Relaxed structures from a DFT study of Al(CH3)2 adsorbed on Ru(10-11)

They can include metastable forms and reference structures, such as a clean host or a free molecule. Learned potentials proposed many of the starting structures, and made any amorphous part.

A slab (AlC2H6Ru56), relaxed in rev-vdW-DF2 with the first 28 atoms held:
65
Lattice="9.7555 0 0 -4.8777 9.4871 0 0 0 25" pbc="T T F"
Ru 3.493 0 6
Ru 8.371 1.355 6
Ru 3.493 2.711 6
Ru -1.385 4.066 6
Ru 3.493 5.421 6
Ru -1.385 6.777 6
Ru 3.493 8.132 6
Ru 0.866 0 6.343
Ru 5.743 1.355 6.343
Ru 0.866 2.711 6.343
Ru 5.744 4.066 6.343
Ru 0.866 5.421 6.343
Ru 5.744 6.777 6.343
Ru 0.866 8.132 6.343
Ru 7.241 0 8.058
Ru 2.363 1.355 8.058
Ru 7.241 2.711 8.058
Ru 2.363 4.066 8.058
Ru -2.515 5.421 8.058
Ru 2.363 6.777 8.058
Ru -2.515 8.132 8.058
Ru 4.614 0 8.401
Ru -0.264 1.355 8.401
Ru 4.614 2.711 8.401
Ru -0.264 4.066 8.401
Ru 4.614 5.421 8.401
Ru -0.264 6.777 8.401
Ru 4.614 8.132 8.401
Ru 6.106 4.081 10.142
Ru 1.228 8.132 10.141
Ru 1.232 0.009 10.152
Ru 6.1 1.363 10.156
Ru 1.231 2.717 10.152
Ru 1.22 5.428 10.154
Ru 6.098 6.785 10.153
Ru 8.347 0.016 10.501
Ru 3.501 1.361 10.474
Ru 8.348 2.705 10.502
Ru 3.473 4.083 10.477
Ru -1.401 5.42 10.497
Ru 3.479 6.788 10.497
Ru -1.404 8.125 10.479
Ru 0.159 1.361 12.14
Ru 4.994 2.728 12.135
Ru 0.115 9.484 12.136
Ru 0.138 4.067 12.152
Ru 5.014 5.435 12.151
Ru 0.136 6.776 12.151
Ru 5.014 8.141 12.154
Ru 2.346 0.007 12.432
Ru 2.346 2.717 12.43
Ru 7.218 4.103 12.426
Ru 2.347 5.422 12.43
Ru -2.531 6.791 12.43
Ru 2.343 8.109 12.425
Ru 7.302 1.359 12.536
Al 5.419 1.37 14.269
H 8.659 1.35 14.605
C 7.573 1.36 14.79
H 7.372 0.462 15.401
H 7.388 2.264 15.396
H 3.488 1.377 15.945
C 4.584 1.374 16.042
H 4.874 0.484 16.622
H 4.879 2.265 16.619

A slab (AlC2H6Ru56), relaxed in rev-vdW-DF2 with the first 28 atoms held:
65
Lattice="9.7555 0 0 -4.8777 9.4871 0 0 0 25" pbc="T T F"
Ru 3.493 0 6
Ru 8.371 1.355 6
Ru 3.493 2.711 6
Ru -1.385 4.066 6
Ru 3.493 5.421 6
Ru -1.385 6.777 6
Ru 3.493 8.132 6
Ru 0.866 0 6.343
Ru 5.743 1.355 6.343
Ru 0.866 2.711 6.343
Ru 5.744 4.066 6.343
Ru 0.866 5.421 6.343
Ru 5.744 6.777 6.343
Ru 0.866 8.132 6.343
Ru 7.241 0 8.058
Ru 2.363 1.355 8.058
Ru 7.241 2.711 8.058
Ru 2.363 4.066 8.058
Ru -2.515 5.421 8.058
Ru 2.363 6.777 8.058
Ru -2.515 8.132 8.058
Ru 4.614 0 8.401
Ru -0.264 1.355 8.401
Ru 4.614 2.711 8.401
Ru -0.264 4.066 8.401
Ru 4.614 5.421 8.401
Ru -0.264 6.777 8.401
Ru 4.614 8.132 8.401
Ru 6.104 1.361 10.147
Ru 6.106 4.086 10.128
Ru 1.232 8.126 10.128
Ru 1.222 0.008 10.158
Ru 1.223 2.717 10.159
Ru 1.216 5.424 10.157
Ru 6.094 6.788 10.156
Ru 8.358 0.012 10.481
Ru 3.475 1.359 10.497
Ru 8.358 2.71 10.478
Ru 3.468 4.068 10.495
Ru -1.411 5.437 10.488
Ru 3.468 6.772 10.489
Ru -1.408 8.139 10.493
Ru 5.027 2.735 12.131
Ru 0.114 4.093 12.137
Ru 5.013 5.432 12.144
Ru 0.134 6.779 12.146
Ru 4.994 8.117 12.137
Ru 0.148 9.47 12.133
Ru 0.121 1.364 12.156
Ru 7.221 1.362 12.428
Ru 7.217 4.086 12.418
Ru 2.338 5.432 12.43
Ru -2.538 6.779 12.431
Ru 2.342 8.127 12.42
Ru 2.347 2.743 12.511
Ru -2.531 9.47 12.514
C 1.243 1.361 14.033
Al 4.22 1.36 14.061
H 0.123 1.358 14.237
H 1.625 0.458 14.578
H 1.621 2.269 14.573
C 4.148 1.358 16.026
H 3.684 0.439 16.415
H 5.173 1.411 16.424
H 3.592 2.224 16.417

A slab (AlC2H6Ru56), relaxed in rev-vdW-DF2 with the first 28 atoms held:
65
Lattice="9.7555 0 0 -4.8777 9.4871 0 0 0 25" pbc="T T F"
Ru 3.493 0 6
Ru 8.371 1.355 6
Ru 3.493 2.711 6
Ru -1.385 4.066 6
Ru 3.493 5.421 6
Ru -1.385 6.777 6
Ru 3.493 8.132 6
Ru 0.866 0 6.343
Ru 5.743 1.355 6.343
Ru 0.866 2.711 6.343
Ru 5.744 4.066 6.343
Ru 0.866 5.421 6.343
Ru 5.744 6.777 6.343
Ru 0.866 8.132 6.343
Ru 7.241 0 8.058
Ru 2.363 1.355 8.058
Ru 7.241 2.711 8.058
Ru 2.363 4.066 8.058
Ru -2.515 5.421 8.058
Ru 2.363 6.777 8.058
Ru -2.515 8.132 8.058
Ru 4.614 0 8.401
Ru -0.264 1.355 8.401
Ru 4.614 2.711 8.401
Ru -0.264 4.066 8.401
Ru 4.614 5.421 8.401
Ru -0.264 6.777 8.401
Ru 4.614 8.132 8.401
Ru 1.217 0.001 10.128
Ru 6.106 1.367 10.136
Ru 1.22 2.713 10.146
Ru 1.226 5.419 10.131
Ru 6.081 6.792 10.125
Ru 6.089 4.077 10.152
Ru 1.221 8.141 10.159
Ru 8.339 0.005 10.481
Ru 3.501 1.345 10.517
Ru 8.345 2.731 10.478
Ru 3.484 4.051 10.495
Ru -1.409 5.439 10.491
Ru 3.469 6.785 10.482
Ru -1.394 8.149 10.511
Ru 0.123 1.357 12.131
Ru 0.131 4.064 12.138
Ru 4.991 5.439 12.143
Ru 5.006 8.138 12.142
Ru 5.032 0.045 12.246
Ru 4.998 2.73 12.188
Ru 0.143 6.77 12.164
Ru 2.31 2.713 12.422
Ru 7.242 4.121 12.413
Ru 2.332 5.421 12.423
Ru 2.376 8.1 12.426
Ru 2.294 0.036 12.451
Ru 7.282 1.369 12.451
Ru -2.575 6.743 12.454
C 5.603 1.376 13.95
Al -1.043 8.065 14.034
H 5.099 2.401 14.136
H 6.681 1.531 14.338
H 5.163 0.761 14.752
C -0.936 8.176 15.998
H 0.109 8.179 16.344
H -1.435 7.301 16.443
H -1.437 9.078 16.382

A slab (AlC2H6Ru56), relaxed in rev-vdW-DF2 with the first 28 atoms held:
65
Lattice="9.7555 0 0 -4.8777 9.4871 0 0 0 25" pbc="T T F"
Ru 3.493 0 6
Ru 8.371 1.355 6
Ru 3.493 2.711 6
Ru -1.385 4.066 6
Ru 3.493 5.421 6
Ru -1.385 6.777 6
Ru 3.493 8.132 6
Ru 0.866 0 6.343
Ru 5.743 1.355 6.343
Ru 0.866 2.711 6.343
Ru 5.744 4.066 6.343
Ru 0.866 5.421 6.343
Ru 5.744 6.777 6.343
Ru 0.866 8.132 6.343
Ru 7.241 0 8.058
Ru 2.363 1.355 8.058
Ru 7.241 2.711 8.058
Ru 2.363 4.066 8.058
Ru -2.515 5.421 8.058
Ru 2.363 6.777 8.058
Ru -2.515 8.132 8.058
Ru 4.614 0 8.401
Ru -0.264 1.355 8.401
Ru 4.614 2.711 8.401
Ru -0.264 4.066 8.401
Ru 4.614 5.421 8.401
Ru -0.264 6.777 8.401
Ru 4.614 8.132 8.401
Ru 1.217 0.013 10.129
Ru 1.202 2.71 10.124
Ru 6.102 4.082 10.132
Ru 1.215 5.424 10.15
Ru 6.099 6.788 10.145
Ru 1.23 8.133 10.137
Ru 6.096 1.358 10.164
Ru 8.339 0.007 10.48
Ru 3.485 1.347 10.514
Ru 8.345 2.712 10.485
Ru 3.468 4.056 10.489
Ru -1.393 5.447 10.494
Ru 3.472 6.766 10.478
Ru -1.379 8.149 10.515
Ru 0.128 1.356 12.141
Ru 0.109 4.065 12.143
Ru 5.008 5.433 12.136
Ru 4.998 8.141 12.129
Ru 5.022 2.73 12.163
Ru 0.124 6.774 12.187
Ru 0.153 9.464 12.243
Ru 7.25 1.399 12.428
Ru 7.21 4.08 12.423
Ru 2.365 5.379 12.41
Ru -2.567 6.788 12.424
Ru 2.297 2.761 12.451
Ru 2.397 8.132 12.451
Ru -2.581 9.464 12.453
Al 3.824 1.452 14.035
C 0.754 8.047 13.969
H 0.238 7.055 14.209
H 1.804 7.93 14.407
H 0.263 8.767 14.645
C 3.945 1.32 15.997
H 4.994 1.31 16.333
H 3.447 0.413 16.374
H 3.451 2.19 16.456

A slab (AlC2H6Ru56), relaxed in rev-vdW-DF2 with the first 28 atoms held:
65
Lattice="9.7555 0 0 -4.8777 9.4871 0 0 0 25" pbc="T T F"
Ru 3.493 0 6
Ru 8.371 1.355 6
Ru 3.493 2.711 6
Ru -1.385 4.066 6
Ru 3.493 5.421 6
Ru -1.385 6.777 6
Ru 3.493 8.132 6
Ru 0.866 0 6.343
Ru 5.743 1.355 6.343
Ru 0.866 2.711 6.343
Ru 5.744 4.066 6.343
Ru 0.866 5.421 6.343
Ru 5.744 6.777 6.343
Ru 0.866 8.132 6.343
Ru 7.241 0 8.058
Ru 2.363 1.355 8.058
Ru 7.241 2.711 8.058
Ru 2.363 4.066 8.058
Ru -2.515 5.421 8.058
Ru 2.363 6.777 8.058
Ru -2.515 8.132 8.058
Ru 4.614 0 8.401
Ru -0.264 1.355 8.401
Ru 4.614 2.711 8.401
Ru -0.264 4.066 8.401
Ru 4.614 5.421 8.401
Ru -0.264 6.777 8.401
Ru 4.614 8.132 8.401
Ru 6.096 1.374 10.149
Ru 6.095 4.064 10.134
Ru 1.233 5.438 10.129
Ru -3.648 9.485 10.13
Ru 1.225 2.714 10.156
Ru 6.096 6.785 10.153
Ru 1.217 8.134 10.157
Ru 8.347 0.012 10.501
Ru 3.485 1.357 10.485
Ru 8.354 2.718 10.501
Ru 3.469 4.074 10.483
Ru -1.411 5.411 10.489
Ru 3.479 6.782 10.483
Ru -1.393 8.139 10.487
Ru 5.002 2.744 12.142
Ru 5.008 5.432 12.145
Ru 0.114 6.757 12.128
Ru 5.009 8.129 12.143
Ru 5.014 0.002 12.168
Ru 0.152 1.353 12.155
Ru 0.154 4.08 12.152
Ru 2.33 0 12.416
Ru 2.36 2.713 12.434
Ru 2.342 5.426 12.419
Ru -2.539 6.791 12.426
Ru 7.223 1.355 12.511
Ru 7.197 4.119 12.457
Ru 2.352 8.107 12.451
Al -0.922 2.76 14.046
C 1.384 9.432 14.006
H 6.792 0.867 14.43
H 1.921 8.546 14.464
H 0.376 9.447 14.477
C -0.88 2.72 16.013
H -0.533 1.738 16.37
H 7.88 2.914 16.439
H -0.189 3.487 16.395
